Relaxed structures from a DFT study of interstitial N at the 1/2⟨111⟩ screw dislocation in Mo (Im-3m)

They can include metastable forms and reference structures, such as a clean host or a free molecule. Learned potentials proposed many of the starting structures, and made any amorphous part.

The defect in the dipole's cell (Mo693N), relaxed in PBEsol with the first 501 atoms held:
694
Lattice="26.8772 -24.396 1.3538 26.8772 24.396 -1.3538 0 0 8.1315" pbc="T T T"
Mo 27.551 21.079 -1.038
Mo 37.763 12.198 -0.619
Mo 14.741 12.197 -0.55
Mo 18.612 9.994 -0.378
Mo 33.944 9.976 -0.445
Mo 18.611 14.401 -0.379
Mo 33.944 14.419 -0.445
Mo 18.619 5.584 -0.28
Mo 22.465 7.778 -0.258
Mo 30.125 7.75 -0.296
Mo 26.304 9.98 -0.275
Mo 22.466 12.197 -0.3
Mo 30.128 12.197 -0.337
Mo 26.304 14.414 -0.275
Mo 22.464 16.616 -0.258
Mo 30.125 16.645 -0.294
Mo 26.291 5.543 -0.197
Mo 26.291 18.851 -0.195
Mo 30.104 21.093 -0.162
Mo 18.591 1.157 -0.052
Mo 9.552 3.385 -0.087
Mo 22.445 3.35 -0.132
Mo 26.25 1.105 -0.048
Mo 26.25 23.29 -0.046
Mo 9.573 7.785 0.066
Mo 18.54 -3.298 0.217
Mo 14.756 -1.093 0.219
Mo 13.46 5.582 0.335
Mo 13.452 9.99 0.295
Mo 36.489 14.414 0.348
Mo 4.481 -1.073 0.375
Mo 14.707 -5.544 0.492
Mo 8.275 1.167 0.533
Mo 17.328 7.789 0.514
Mo 17.321 12.197 0.467
Mo 32.672 12.197 0.495
Mo 32.671 16.646 0.538
Mo 37.745 -9.991 0.606
Mo 4.43 3.369 0.609
Mo 21.183 9.991 0.593
Mo 28.854 9.975 0.601
Mo 25.027 12.197 0.622
Mo 21.183 14.403 0.593
Mo 28.854 14.42 0.602
Mo 10.887 -7.77 0.749
Mo 13.476 1.164 0.683
Mo 17.332 3.379 0.684
Mo 28.844 5.531 0.683
Mo 21.181 5.573 0.682
Mo 25.023 7.767 0.661
Mo 25.022 16.627 0.661
Mo 28.843 18.864 0.685
Mo 10.882 -3.336 0.824
Mo 28.804 1.088 0.845
Mo 24.998 3.333 0.777
Mo 8.274 5.585 0.841
Mo 24.997 21.062 0.779
Mo 24.946 -1.106 0.948
Mo 21.143 1.14 0.86
Mo 7.066 -5.528 0.996
Mo 28.752 -3.35 1.032
Mo 17.288 -1.068 1.019
Mo 24.905 -18.852 1.096
Mo 24.905 -5.544 1.097
Mo 21.092 -3.304 1.065
Mo 12.16 3.405 1.129
Mo 12.16 7.783 1.13
Mo 32.578 -18.811 1.182
Mo 28.732 -16.617 1.158
Mo 24.893 -14.415 1.175
Mo 21.069 -12.198 1.237
Mo 28.731 -12.198 1.2
Mo 24.893 -9.98 1.175
Mo 21.071 -7.75 1.196
Mo 28.732 -7.779 1.159
Mo 7.031 -1.067 1.238
Mo 32.585 -14.402 1.279
Mo 17.252 -9.977 1.346
Mo 32.585 -9.994 1.279
Mo 17.254 -5.528 1.26
Mo 16.033 9.992 1.327
Mo 35.216 12.198 1.302
Mo 16.033 14.403 1.326
Mo 35.217 16.638 1.335
Mo 36.455 -12.198 1.45
Mo 13.438 -3.337 1.432
Mo 3.176 1.141 1.397
Mo 16.046 5.584 1.418
Mo 31.4 9.973 1.448
Mo 31.4 14.422 1.449
Mo 13.434 -12.198 1.52
Mo 13.433 -7.771 1.506
Mo 19.9 7.787 1.502
Mo 23.747 9.985 1.53
Mo 19.897 12.197 1.456
Mo 27.58 12.197 1.513
Mo 23.747 14.409 1.53
Mo 19.899 16.607 1.502
Mo 31.394 18.871 1.538
Mo 40.328 -9.991 1.648
Mo 10.846 1.166 1.581
Mo 6.988 3.379 1.576
Mo 19.891 3.368 1.649
Mo 23.737 5.558 1.61
Mo 27.576 7.757 1.552
Mo 27.576 16.637 1.553
Mo 23.736 18.836 1.611
Mo 16.045 1.166 1.726
Mo 27.551 3.316 1.671
Mo 27.551 21.079 1.672
Mo 27.5 -23.273 1.845
Mo 9.613 -5.544 1.763
Mo 27.5 -1.123 1.845
Mo 23.697 1.122 1.766
Mo 23.645 -3.317 1.94
Mo 19.838 -1.074 1.882
Mo 10.861 5.582 1.923
Mo 27.46 -18.837 2
Mo 27.46 -5.559 2.001
Mo 5.78 -3.297 2.04
Mo 9.564 -1.092 2.039
Mo 23.621 -16.638 2.058
Mo 31.297 -16.608 2.109
Mo 27.449 -14.409 2.081
Mo 23.616 -12.198 2.098
Mo 27.449 -9.986 2.081
Mo 23.62 -7.758 2.059
Mo 31.297 -7.788 2.109
Mo 19.802 -5.525 2.075
Mo 15.989 -3.308 2.129
Mo 37.763 12.198 2.091
Mo 19.796 -14.423 2.162
Mo 31.3 -12.198 2.155
Mo 19.796 -9.974 2.163
Mo 1.927 -1.089 2.201
Mo 14.747 7.785 2.193
Mo 14.741 12.197 2.161
Mo 35.164 -14.403 2.285
Mo 15.981 -12.198 2.309
Mo 35.163 -9.993 2.284
Mo 15.98 -7.759 2.277
Mo 51.823 1.105 2.303
Mo 5.729 1.157 2.31
Mo 14.768 3.384 2.347
Mo 18.612 9.994 2.332
Mo 33.944 9.976 2.265
Mo 18.611 14.401 2.332
Mo 33.944 14.419 2.266
Mo 18.619 5.584 2.431
Mo 30.125 7.75 2.415
Mo 26.304 9.98 2.436
Mo 22.466 12.197 2.411
Mo 30.128 12.197 2.373
Mo 26.304 14.414 2.436
Mo 30.125 16.645 2.417
Mo 39.037 -12.198 2.483
Mo 12.16 -9.986 2.483
Mo 12.16 -5.555 2.483
Mo 12.159 -1.109 2.486
Mo 26.291 5.543 2.514
Mo 22.465 7.778 2.452
Mo 22.464 16.616 2.452
Mo 26.291 18.851 2.515
Mo 30.104 21.093 2.549
Mo 9.552 3.385 2.624
Mo 22.445 3.35 2.579
Mo 26.25 1.105 2.663
Mo 18.591 1.157 2.659
Mo 26.25 23.29 2.665
Mo 26.199 -21.062 2.832
Mo 8.331 -3.307 2.838
Mo 26.198 -3.333 2.834
Mo 22.392 -1.089 2.766
Mo 9.573 7.785 2.777
Mo 30.016 -18.822 2.929
Mo 26.174 -16.628 2.949
Mo 26.174 -7.768 2.95
Mo 30.016 -5.574 2.929
Mo 22.352 -5.531 2.928
Mo 18.54 -3.298 2.928
Mo 14.756 -1.093 2.93
Mo 22.342 -14.42 3.009
Mo 30.013 -14.404 3.018
Mo 26.17 -12.198 2.989
Mo 22.342 -9.975 3.01
Mo 30.013 -9.992 3.018
Mo 13.46 5.582 3.046
Mo 13.452 9.99 3.005
Mo 33.869 -16.606 3.099
Mo 18.525 -12.198 3.116
Mo 33.875 -12.198 3.144
Mo 18.525 -7.75 3.074
Mo 33.869 -7.79 3.097
Mo 4.481 -1.073 3.086
Mo 36.489 14.414 3.059
Mo 14.707 -5.544 3.203
Mo 8.275 1.167 3.243
Mo 17.328 7.789 3.224
Mo 17.321 12.197 3.178
Mo 32.672 12.197 3.205
Mo 32.671 16.646 3.249
Mo 37.745 -14.406 3.317
Mo 14.708 -9.982 3.263
Mo 37.745 -9.991 3.316
Mo 4.43 3.369 3.32
Mo 21.183 9.991 3.303
Mo 28.854 9.975 3.312
Mo 25.027 12.197 3.332
Mo 21.183 14.403 3.303
Mo 28.854 14.42 3.313
Mo 13.476 1.164 3.394
Mo 17.332 3.379 3.394
Mo 28.844 5.531 3.393
Mo 21.181 5.573 3.393
Mo 25.023 7.767 3.371
Mo 25.022 16.627 3.372
Mo 28.844 18.864 3.396
Mo 10.887 -7.77 3.459
Mo 10.882 -3.336 3.535
Mo 24.998 3.333 3.488
Mo 24.997 21.062 3.489
Mo 21.143 1.14 3.571
Mo 28.804 1.088 3.556
Mo 8.274 5.585 3.552
Mo 28.753 -21.045 3.743
Mo 7.066 -5.528 3.707
Mo 28.752 -3.35 3.743
Mo 17.288 -1.068 3.73
Mo 24.946 -1.106 3.658
Mo 24.905 -18.852 3.806
Mo 24.905 -5.544 3.808
Mo 21.092 -3.304 3.775
Mo 12.16 3.405 3.839
Mo 12.16 7.783 3.84
Mo 32.578 -18.811 3.893
Mo 28.732 -16.617 3.869
Mo 24.893 -14.415 3.885
Mo 21.069 -12.198 3.948
Mo 28.731 -12.198 3.911
Mo 24.893 -9.98 3.886
Mo 21.071 -7.75 3.906
Mo 28.732 -7.779 3.869
Mo 7.031 -1.067 3.949
Mo 32.585 -14.402 3.989
Mo 32.585 -9.994 3.989
Mo 17.254 -5.528 3.97
Mo 16.033 9.992 4.037
Mo 35.216 12.198 4.013
Mo 16.033 14.403 4.036
Mo 35.217 16.638 4.045
Mo 17.253 -9.977 4.056
Mo 13.438 -3.337 4.143
Mo 3.176 1.141 4.108
Mo 16.046 5.584 4.129
Mo 13.434 -12.198 4.23
Mo 36.455 -12.198 4.161
Mo 13.433 -7.771 4.217
Mo 19.9 7.787 4.213
Mo 23.747 9.985 4.24
Mo 31.4 9.973 4.158
Mo 19.897 12.197 4.166
Mo 27.58 12.197 4.223
Mo 23.747 14.409 4.24
Mo 31.4 14.422 4.159
Mo 19.899 16.607 4.212
Mo 31.394 18.871 4.248
Mo 10.846 1.166 4.292
Mo 6.988 3.379 4.286
Mo 23.737 5.558 4.321
Mo 27.576 7.757 4.262
Mo 27.576 16.637 4.264
Mo 23.736 18.836 4.321
Mo 40.328 -9.991 4.359
Mo 16.045 1.166 4.437
Mo 27.551 3.316 4.381
Mo 19.891 3.368 4.359
Mo 27.551 21.079 4.383
Mo 9.613 -5.544 4.473
Mo 23.697 1.122 4.476
Mo 27.5 -23.273 4.556
Mo 19.838 -1.074 4.593
Mo 27.5 -1.123 4.556
Mo 10.861 5.582 4.634
Mo 27.46 -18.837 4.71
Mo 27.46 -5.559 4.711
Mo 23.645 -3.317 4.651
Mo 9.564 -1.092 4.749
Mo 23.621 -16.638 4.768
Mo 31.297 -16.608 4.82
Mo 27.449 -14.409 4.792
Mo 23.616 -12.198 4.809
Mo 27.449 -9.986 4.792
Mo 23.62 -7.758 4.77
Mo 31.297 -7.788 4.819
Mo 19.802 -5.525 4.785
Mo 5.78 -3.298 4.751
Mo 15.989 -3.308 4.839
Mo 37.763 12.198 4.802
Mo 19.796 -14.423 4.873
Mo 31.3 -12.198 4.865
Mo 19.796 -9.974 4.874
Mo 1.927 -1.089 4.911
Mo 14.747 7.785 4.903
Mo 14.741 12.197 4.871
Mo 35.164 -14.403 4.996
Mo 15.981 -12.198 5.019
Mo 35.163 -9.993 4.995
Mo 15.98 -7.759 4.987
Mo 51.823 1.105 5.013
Mo 5.729 1.157 5.021
Mo 18.612 9.994 5.043
Mo 33.944 9.976 4.976
Mo 18.611 14.401 5.042
Mo 33.944 14.419 4.976
Mo 14.768 3.384 5.058
Mo 18.619 5.584 5.141
Mo 30.125 7.75 5.125
Mo 26.304 9.98 5.146
Mo 22.466 12.197 5.121
Mo 30.128 12.197 5.084
Mo 26.304 14.414 5.146
Mo 30.125 16.645 5.127
Mo 39.037 -12.198 5.193
Mo 12.16 -9.986 5.193
Mo 12.16 -5.555 5.193
Mo 12.159 -1.109 5.196
Mo 26.291 5.543 5.224
Mo 22.465 7.778 5.163
Mo 22.464 16.616 5.163
Mo 26.291 18.851 5.226
Mo 9.552 3.385 5.334
Mo 22.445 3.35 5.289
Mo 30.104 21.093 5.259
Mo 26.25 1.105 5.373
Mo 18.591 1.157 5.369
Mo 26.25 23.29 5.375
Mo 26.199 -21.062 5.543
Mo 8.331 -3.307 5.549
Mo 26.198 -3.333 5.544
Mo 22.392 -1.089 5.476
Mo 9.573 7.785 5.487
Mo 30.016 -18.822 5.64
Mo 30.016 -5.574 5.639
Mo 22.352 -5.531 5.639
Mo 18.54 -3.298 5.638
Mo 14.756 -1.093 5.64
Mo 26.174 -16.628 5.66
Mo 22.342 -14.42 5.719
Mo 30.013 -14.404 5.729
Mo 26.17 -12.198 5.7
Mo 22.342 -9.975 5.72
Mo 30.013 -9.992 5.729
Mo 26.174 -7.768 5.661
Mo 13.452 9.99 5.716
Mo 33.869 -16.606 5.809
Mo 18.525 -12.198 5.827
Mo 18.525 -7.75 5.785
Mo 33.869 -7.79 5.808
Mo 4.481 -1.073 5.796
Mo 13.46 5.582 5.756
Mo 36.489 14.414 5.769
Mo 33.875 -12.198 5.854
Mo 14.707 -5.544 5.913
Mo 17.328 7.789 5.935
Mo 17.321 12.197 5.888
Mo 32.672 12.197 5.916
Mo 37.745 -14.406 6.027
Mo 14.708 -9.982 5.973
Mo 37.745 -9.991 6.027
Mo 8.275 1.167 5.954
Mo 4.43 3.369 6.03
Mo 21.183 9.991 6.014
Mo 28.854 9.975 6.022
Mo 25.027 12.197 6.043
Mo 21.183 14.403 6.014
Mo 28.854 14.42 6.024
Mo 32.671 16.646 5.96
Mo 13.476 1.164 6.105
Mo 17.332 3.379 6.105
Mo 28.844 5.531 6.104
Mo 21.181 5.573 6.103
Mo 25.023 7.767 6.082
Mo 25.022 16.627 6.083
Mo 28.844 18.864 6.107
Mo 10.887 -7.77 6.17
Mo 10.882 -3.336 6.245
Mo 24.998 3.333 6.198
Mo 24.997 21.062 6.2
Mo 21.143 1.14 6.281
Mo 28.804 1.088 6.266
Mo 8.274 5.585 6.262
Mo 7.066 -5.528 6.417
Mo 17.288 -1.068 6.44
Mo 24.946 -1.106 6.369
Mo 28.753 -21.045 6.454
Mo 24.905 -18.852 6.517
Mo 24.905 -5.544 6.518
Mo 28.752 -3.35 6.453
Mo 21.092 -3.304 6.486
Mo 32.578 -18.811 6.603
Mo 28.732 -16.617 6.579
Mo 24.893 -14.415 6.596
Mo 28.731 -12.198 6.621
Mo 24.893 -9.98 6.596
Mo 21.071 -7.75 6.617
Mo 28.732 -7.779 6.58
Mo 12.16 3.405 6.55
Mo 12.16 7.783 6.551
Mo 32.585 -14.402 6.7
Mo 21.069 -12.198 6.658
Mo 32.585 -9.994 6.7
Mo 17.254 -5.528 6.681
Mo 7.031 -1.067 6.659
Mo 16.033 9.992 6.748
Mo 35.216 12.198 6.724
Mo 16.033 14.403 6.747
Mo 17.253 -9.977 6.767
Mo 3.176 1.141 6.819
Mo 16.046 5.584 6.839
Mo 35.217 16.638 6.756
Mo 13.434 -12.198 6.941
Mo 36.455 -12.198 6.871
Mo 13.433 -7.771 6.927
Mo 13.438 -3.337 6.854
Mo 19.9 7.787 6.924
Mo 31.4 9.973 6.869
Mo 19.897 12.197 6.877
Mo 27.58 12.197 6.934
Mo 31.4 14.422 6.87
Mo 19.899 16.607 6.923
Mo 10.846 1.166 7.003
Mo 6.988 3.379 6.997
Mo 23.737 5.558 7.032
Mo 27.576 7.757 6.973
Mo 23.747 9.985 6.951
Mo 23.747 14.409 6.951
Mo 27.576 16.637 6.974
Mo 23.736 18.836 7.032
Mo 31.394 18.871 6.959
Mo 40.328 -9.991 7.069
Mo 16.045 1.166 7.148
Mo 27.551 3.316 7.092
Mo 19.891 3.368 7.07
Mo 9.613 -5.544 7.184
Mo 23.697 1.122 7.187
Mo 27.5 -23.273 7.266
Mo 19.838 -1.074 7.304
Mo 27.5 -1.123 7.266
Mo 10.861 5.582 7.345
Mo 27.46 -18.837 7.421
Mo 27.46 -5.559 7.421
Mo 23.645 -3.317 7.361
Mo 23.621 -16.638 7.479
Mo 31.297 -16.608 7.53
Mo 27.449 -14.409 7.502
Mo 23.616 -12.198 7.519
Mo 27.449 -9.986 7.502
Mo 23.62 -7.758 7.48
Mo 31.297 -7.788 7.529
Mo 19.802 -5.525 7.496
Mo 5.78 -3.297 7.462
Mo 15.989 -3.308 7.55
Mo 9.564 -1.092 7.46
Mo 19.796 -14.423 7.583
Mo 31.3 -12.198 7.575
Mo 19.796 -9.974 7.584
Mo 1.927 -1.089 7.622
Mo 14.747 7.785 7.614
Mo 35.164 -14.403 7.705
Mo 15.981 -12.198 7.729
Mo 35.163 -9.993 7.705
Mo 15.98 -7.759 7.698
Mo 51.823 1.105 7.724
Mo 5.729 1.157 7.732
Mo 14.768 3.384 7.769
Mo 39.037 -12.198 7.903
Mo 12.16 -9.986 7.904
Mo 12.16 -5.555 7.904
Mo 12.159 -1.109 7.907
Mo 22.392 -1.089 8.187
Mo 26.199 -21.062 8.253
Mo 30.016 -5.574 8.349
Mo 22.352 -5.531 8.349
Mo 8.33 -3.307 8.26
Mo 26.198 -3.333 8.254
Mo 30.016 -18.822 8.35
Mo 26.174 -16.628 8.37
Mo 22.342 -14.42 8.429
Mo 30.013 -14.404 8.439
Mo 26.17 -12.198 8.41
Mo 22.342 -9.975 8.43
Mo 30.013 -9.992 8.439
Mo 26.174 -7.768 8.371
Mo 33.869 -16.606 8.519
Mo 18.525 -12.198 8.537
Mo 18.525 -7.75 8.495
Mo 33.869 -7.79 8.518
Mo 33.875 -12.198 8.564
Mo 37.745 -14.406 8.737
Mo 14.708 -9.982 8.684
Mo 28.753 -21.045 9.164
Mo 30.099 3.304 -0.16
Mo 44.134 5.528 -0.111
Mo 40.306 3.322 0.091
Mo 33.859 -3.384 0.226
Mo 40.31 7.763 0.152
Mo 46.771 -3.376 0.287
Mo 37.725 -1.205 0.302
Mo 42.935 -1.164 0.362
Mo 50.579 -1.126 0.405
Mo 36.48 5.547 0.427
Mo 36.491 9.98 0.352
Mo 46.749 1.072 0.507
Mo 32.67 7.752 0.54
Mo 37.735 -5.585 0.558
Mo 36.401 1.085 0.715
Mo 32.644 3.3 0.693
Mo 42.889 3.301 0.731
Mo 46.687 5.53 0.709
Mo 21.179 18.819 0.682
Mo 41.622 -7.782 0.832
Mo 42.855 7.753 0.914
Mo 41.642 -3.377 0.994
Mo 32.596 -1.162 0.961
Mo 45.492 -5.585 1.072
Mo 39.036 5.55 1.147
Mo 39.038 9.983 1.131
Mo 21.072 -16.644 1.191
Mo 32.577 -5.586 1.182
Mo 49.324 -3.355 1.22
Mo 17.25 -14.421 1.342
Mo 36.422 -3.394 1.278
Mo 45.488 -1.165 1.289
Mo 38.957 1.099 1.319
Mo 35.218 7.756 1.342
Mo 36.451 -7.786 1.419
Mo 49.28 1.087 1.403
Mo 41.674 1.076 1.457
Mo 35.188 3.311 1.502
Mo 45.441 3.3 1.548
Mo 31.389 5.527 1.54
Mo 40.332 -5.576 1.68
Mo 31.35 1.072 1.735
Mo 41.586 5.539 1.835
Mo 23.651 -21.078 1.933
Mo 44.202 -7.789 1.864
Mo 35.139 -1.178 1.908
Mo 41.583 9.98 1.907
Mo 31.302 -3.371 1.965
Mo 44.209 -3.384 2.036
Mo 37.768 7.763 2.116
Mo 35.15 -5.587 2.194
Mo 40.376 -1.097 2.173
Mo 48.032 -1.147 2.205
Mo 37.741 3.336 2.222
Mo 44.235 1.06 2.315
Mo 39.027 -3.392 2.448
Mo 47.984 3.307 2.408
Mo 33.936 5.531 2.363
Mo 39.037 -7.781 2.479
Mo 33.879 1.065 2.605
Mo 30.099 3.304 2.551
Mo 44.141 5.532 2.6
Mo 42.919 -5.582 2.766
Mo 30.05 -1.142 2.754
Mo 40.339 3.323 2.768
Mo 22.358 -18.862 2.922
Mo 33.857 -3.383 2.937
Mo 40.312 7.761 2.866
Mo 46.77 -3.375 2.999
Mo 37.721 -1.181 3.008
Mo 18.525 -16.646 3.066
Mo 42.95 -1.175 3.071
Mo 50.579 -1.126 3.117
Mo 36.488 5.541 3.138
Mo 36.491 9.979 3.062
Mo 46.741 1.072 3.222
Mo 37.736 -5.581 3.27
Mo 32.671 7.751 3.25
Mo 36.392 1.095 3.404
Mo 32.644 3.3 3.403
Mo 42.907 3.319 3.436
Mo 46.689 5.53 3.42
Mo 21.179 18.819 3.393
Mo 41.623 -7.781 3.542
Mo 42.857 7.757 3.625
Mo 41.629 -3.363 3.707
Mo 32.595 -1.162 3.671
Mo 45.491 -5.586 3.783
Mo 39.038 9.983 3.842
Mo 21.073 -16.643 3.902
Mo 32.578 -5.585 3.893
Mo 49.323 -3.355 3.929
Mo 38.949 1.135 3.94
Mo 39.042 5.53 3.861
Mo 36.425 -3.391 3.983
Mo 45.488 -1.163 3.997
Mo 17.251 -14.42 4.053
Mo 36.451 -7.785 4.128
Mo 41.799 1.074 4.061
Mo 49.282 1.088 4.113
Mo 35.218 7.759 4.052
Mo 35.179 3.314 4.208
Mo 45.445 3.301 4.257
Mo 31.389 5.527 4.251
Mo 40.332 -5.572 4.388
Mo 31.348 1.072 4.449
Mo 23.652 -21.078 4.644
Mo 44.202 -7.789 4.575
Mo 35.138 -1.174 4.614
Mo 41.584 5.529 4.551
Mo 41.584 9.978 4.618
Mo 31.302 -3.371 4.677
Mo 44.211 -3.385 4.749
Mo 37.768 7.763 4.824
Mo 35.149 -5.587 4.905
Mo 40.375 -1.051 4.917
Mo 48.031 -1.147 4.917
Mo 37.706 3.341 4.943
Mo 44.211 1.068 5.057
Mo 47.984 3.307 5.12
Mo 33.937 5.531 5.073
Mo 39.037 -7.781 5.189
Mo 39.026 -3.383 5.163
Mo 33.88 1.068 5.313
Mo 30.098 3.305 5.261
Mo 44.14 5.534 5.312
N 40.305 1.151 5.426
Mo 42.915 -5.578 5.476
Mo 30.049 -1.143 5.464
Mo 40.307 3.259 5.503
Mo 22.358 -18.862 5.632
Mo 33.861 -3.381 5.648
Mo 40.31 7.761 5.574
Mo 46.77 -3.374 5.709
Mo 37.71 -1.198 5.712
Mo 18.524 -16.645 5.777
Mo 42.947 -1.163 5.781
Mo 50.579 -1.126 5.827
Mo 36.482 5.548 5.848
Mo 36.491 9.98 5.773
Mo 46.742 1.074 5.934
Mo 37.735 -5.583 5.977
Mo 32.671 7.751 5.961
Mo 36.393 1.09 6.111
Mo 32.642 3.3 6.114
Mo 46.687 5.529 6.131
Mo 21.179 18.82 6.103
Mo 42.916 3.317 6.158
Mo 41.622 -7.782 6.252
Mo 42.852 7.751 6.336
Mo 41.634 -3.364 6.408
Mo 32.597 -1.161 6.382
Mo 45.492 -5.586 6.493
Mo 21.072 -16.643 6.613
Mo 32.578 -5.586 6.603
Mo 49.324 -3.355 6.64
Mo 39.039 5.544 6.563
Mo 39.037 9.983 6.552
Mo 36.42 -3.388 6.696
Mo 45.487 -1.162 6.713
Mo 17.251 -14.42 6.765
Mo 36.451 -7.785 6.839
Mo 49.281 1.087 6.82
Mo 35.217 7.759 6.762
Mo 38.857 1.085 6.853
Mo 41.678 1.081 6.93
Mo 35.184 3.308 6.927
Mo 45.442 3.304 6.974
Mo 31.39 5.527 6.962
Mo 40.333 -5.578 7.098
Mo 31.348 1.073 7.158
Mo 44.202 -7.788 7.285
Mo 35.142 -1.17 7.332
Mo 41.581 5.524 7.255
Mo 41.583 9.979 7.329
Mo 23.652 -21.078 7.355
Mo 31.303 -3.371 7.387
Mo 44.207 -3.379 7.457
Mo 37.764 7.766 7.537
Mo 35.15 -5.589 7.615
Mo 40.367 -1.129 7.64
Mo 48.031 -1.147 7.627
Mo 37.728 3.337 7.652
Mo 44.212 1.066 7.767
Mo 47.983 3.307 7.829
Mo 33.936 5.53 7.784
Mo 39.038 -7.781 7.899
Mo 39.024 -3.412 7.872
Mo 33.891 1.066 8.024
Mo 42.918 -5.581 8.185
Mo 30.05 -1.142 8.175
Mo 22.359 -18.862 8.342
Mo 18.525 -16.644 8.488
